Relaxed crystal structures

CsH2PO4 (P21), relaxed in PBE:
{"group": "P2_1", "cell": {"a": 4.974, "b": 6.492, "c": 8.253, "beta": 109.86}, "sites": [["Cs", "2a", 0.0459, 0, 0.2679], ["H", "2a", 0.1829, 0.4908, 0.3455], ["H", "2a", 0.5085, 0.2324, -0.0303], ["P", "2a", 0.4632, 0.9855, 0.7657], ["O", "2a", 0.1418, 0.9885, 0.6753], ["O", "2a", 0.3994, 0.4934, 0.3833], ["O", "2a", 0.4176, 0.3007, 0.1169], ["O", "2a", 0.4255, 0.6967, 0.1334]]}

PN2H (P212121), relaxed in PBE:
{"group": "P2_12_12_1", "cell": {"a": 4.744, "b": 4.787, "c": 7.076}, "sites": [["P", "4a", -0.0255, 0.2587, 0.1153], ["N", "4a", 0.1423, 0.5138, 0.234], ["N", "4a", 0.2007, 0.107, -0.0182], ["H", "4a", 0.3494, 0.5357, 0.1939]]}

NH4H2PO2 (Cmme), relaxed in PBE:
{"group": "Cmme", "cell": {"a": 7.856, "b": 11.513, "c": 4.363}, "sites": [["N", "4a", 0.25, 0, 0], ["P", "4g", 0, 0.25, 0.4773], ["O", "8m", 0, 0.1358, 0.3007], ["H", "8n", 0.1405, 0.25, 0.6832], ["H", "16o", 0.1711, 0.0525, 0.135]]}

H3PO2 (P21212), relaxed in PBE:
{"group": "P2_12_12", "cell": {"a": 7.797, "b": 4.502, "c": 4.23}, "sites": [["P", "2a", 0, 0, 0.1779], ["O", "4c", 0.0708, 0.2622, -0.0155], ["H", "2b", 0, 0.5, -0.0126], ["H", "4c", -0.1315, 0.1058, 0.3779]]}

Be(H2PO2)(OH) (I212121), relaxed in PBE:
{"group": "I2_12_12_1", "cell": {"a": 8.147, "b": 4.934, "c": 11.515}, "sites": [["Be", "4c", 0, 0.25, 0.1729], ["O", "4a", -0.0688, 0, 0.25], ["H", "4a", -0.1873, 0, 0.25], ["P", "4b", 0.25, 0.3137, 0], ["O", "8d", 0.1544, 0.1471, 0.0887], ["H", "8d", 0.3596, 0.4924, 0.0581]]}

Be2(H2PO2)3(OH) (C2), relaxed in PBE:
{"group": "C2", "cell": {"a": 12.983, "b": 7.85, "c": 6.897, "beta": 109.38}, "sites": [["Be", "4c", -0.0997, 0, 0.0648], ["O", "2a", 0, 0.0756, 0], ["H", "2a", 0, 0.1986, 0], ["P", "2b", 0, 0.0512, 0.5], ["O", "4c", -0.0629, -0.0521, 0.3108], ["H", "4c", 0.073, 0.1626, 0.4476], ["P", "4c", -0.3093, 0.1596, 0.0142], ["O", "4c", -0.1906, 0.1553, 0.021], ["O", "4c", -0.1501, -0.1702, -0.0662], ["H", "4c", -0.1753, 0.5376, -0.154], ["H", "4c", -0.3779, 0.1043, -0.1819]]}

Be2(H2PO2)3(OH) (P1), relaxed in PBE:
{"group": "P1", "cell": {"a": 7.558, "b": 7.009, "c": 6.175, "alpha": 108.14, "beta": 118.53, "gamma": 61.05}, "sites": [["Be", "1a", -0.0812, -0.1014, 0.068], ["Be", "1a", 0.1486, 0.0829, -0.05], ["O", "1a", -0.0288, 0.0777, 0.0215], ["H", "1a", -0.1377, 0.2232, 0.0396], ["O", "1a", 0.113, -0.2317, 0.3129], ["P", "1a", 0.2934, -0.2018, 0.5602], ["O", "1a", 0.2488, -0.1513, 0.7933], ["H", "1a", 0.3515, -0.0408, 0.5521], ["H", "1a", -0.293, 0.0736, 0.5163], ["O", "1a", -0.3156, 0.0346, 0.1024], ["O", "1a", 0.0251, 0.286, -0.2187], ["O", "1a", -0.106, -0.2915, -0.1668], ["O", "1a", 0.3553, 0.1186, 0.2002], ["P", "1a", -0.3973, 0.0016, 0.2663], ["P", "1a", 0.0613, 0.4829, -0.2173], ["H", "1a", 0.0532, 0.4715, -0.4546], ["H", "1a", -0.329, -0.2266, 0.264], ["H", "1a", -0.5166, -0.3996, -0.4125], ["H", "1a", 0.2775, 0.4612, -0.0504]]}

Be2(H2PO2)3(OH) (C2), relaxed in PBE:
{"group": "C2", "cell": {"a": 13.17, "b": 7.446, "c": 6.447, "beta": 105.9}, "sites": [["Be", "4c", -0.1, 0, 0.0674], ["O", "2a", 0, 0.0799, 0], ["H", "2a", 0, 0.2096, 0], ["P", "2b", 0, -0.1661, 0.5], ["O", "4c", -0.0762, -0.0612, 0.3215], ["H", "4c", 0.0613, -0.2822, 0.4082], ["P", "4c", -0.3025, 0.148, 0.0505], ["O", "4c", -0.19, 0.1596, 0.0299], ["O", "4c", -0.1458, -0.1756, -0.0847], ["H", "4c", -0.1945, 0.5334, -0.2242], ["H", "4c", -0.3669, 0.0599, -0.1349]]}

Be2H2PO3(H2PO2)2(OH) (P1), relaxed in PBE:
{"group": "P1", "cell": {"a": 7.501, "b": 7.538, "c": 6.957, "alpha": 107.26, "beta": 106.91, "gamma": 62.85}, "sites": [["Be", "1a", -0.0997, -0.0997, 0.0648], ["Be", "1a", 0.0944, 0.1082, -0.0682], ["O", "1a", -0.0778, 0.0962, 0.0254], ["H", "1a", -0.2133, 0.1847, -0.0317], ["P", "1a", -0.0506, 0.062, 0.4908], ["O", "1a", -0.0226, -0.1139, 0.3079], ["O", "1a", 0.0913, 0.0074, 0.6895], ["H", "1a", -0.2532, 0.1433, 0.523], ["O", "1a", -0.0304, 0.2431, 0.4378], ["H", "1a", -0.0408, 0.218, 0.2862], ["P", "1a", -0.4749, -0.1486, 0.0028], ["P", "1a", 0.1546, 0.4707, -0.0373], ["O", "1a", -0.3465, -0.0405, -0.0009], ["O", "1a", 0.0366, 0.3525, -0.0324], ["O", "1a", 0.0277, -0.3121, -0.07], ["O", "1a", 0.3165, -0.0109, 0.0599], ["H", "1a", 0.2708, 0.3676, -0.1955], ["H", "1a", -0.3671, -0.2812, 0.1445], ["H", "1a", -0.4977, -0.2761, -0.1904], ["H", "1a", 0.3002, 0.4697, 0.1466]]}

Mg2(H2PO2)3(OH) (C2), relaxed in PBE:
{"group": "C2", "cell": {"a": 11.297, "b": 8.932, "c": 7.687, "beta": 127.83}, "sites": [["Mg", "4c", -0.1949, 0, -0.1063], ["O", "2a", 0, 0.0811, 0], ["H", "2a", 0, 0.1894, 0], ["P", "2b", 0, -0.3065, 0.5], ["O", "4c", -0.228, 0.0246, 0.1141], ["H", "4c", 0.1403, 0.1178, 0.5341], ["P", "4c", -0.2621, 0.1258, 0.2373], ["O", "4c", -0.3541, 0.1057, -0.3733], ["O", "4c", -0.202, -0.2112, -0.1695], ["H", "4c", -0.3834, 0.062, 0.2218], ["H", "4c", -0.4991, 0.2909, -0.3533]]}

Be2(HPO3)(H2PO2)2 (Cm), relaxed in PBE:
{"group": "Cm", "cell": {"a": 17.03, "b": 5.211, "c": 8.981, "beta": 115.08}, "sites": [["Be", "2a", 0, 0, 0], ["O", "4b", 0.0571, 0.2548, 0.0608], ["P", "2a", 0.5809, 0, 0.1612], ["H", "2a", 0.5373, 0, 0.2649], ["O", "2a", 0.6777, 0, 0.2859], ["Be", "2a", 0.7716, 0, 0.3176], ["O", "2a", 0.8433, 0, 0.4968], ["P", "2a", 0.8553, 0, 0.6765], ["O", "2a", 0.9494, 0, 0.7976], ["H", "4b", 0.3106, 0.2849, 0.6995], ["O", "2a", 0.8081, 0, 0.1854], ["P", "2a", 0.9042, 0, 0.2163], ["O", "2a", 0.9184, 0, 0.0613], ["H", "4b", 0.4454, 0.2853, 0.3162]]}

Be2(HPO3)(H2PO2)2·H2O (P1), relaxed in PBE:
{"group": "P1", "cell": {"a": 8.86, "b": 4.909, "c": 7.631, "alpha": 78.45, "beta": 115.82, "gamma": 82.89}, "sites": [["Be", "1a", 0, 0, 0], ["Be", "1a", 0.5452, 0.3942, 0.2007], ["O", "1a", 0.0537, 0.2997, 0.0069], ["O", "1a", 0.1598, 0.7542, 0.0353], ["P", "1a", 0.1976, 0.4285, 0.1322], ["H", "1a", 0.2049, 0.3906, 0.3246], ["O", "1a", 0.3771, 0.2804, 0.1707], ["O", "1a", 0.666, 0.4245, 0.4253], ["P", "1a", 0.6878, 0.3217, 0.64], ["O", "1a", 0.8294, 0.0517, 0.7795], ["H", "1a", 0.5285, 0.2726, 0.6241], ["H", "1a", 0.7162, 0.5509, 0.7275], ["O", "1a", 0.6626, 0.1717, 0.1467], ["P", "1a", 0.8605, 0.0568, 0.2761], ["O", "1a", 0.9467, -0.1083, 0.1819], ["H", "1a", 0.8991, -0.1268, 0.466], ["H", "1a", 0.9342, 0.2906, 0.3203], ["O", "1a", 0.4726, 0.7316, 0.0394], ["H", "1a", 0.3543, 0.8028, 0.019], ["H", "1a", 0.5364, 0.8786, 0.0803]]}
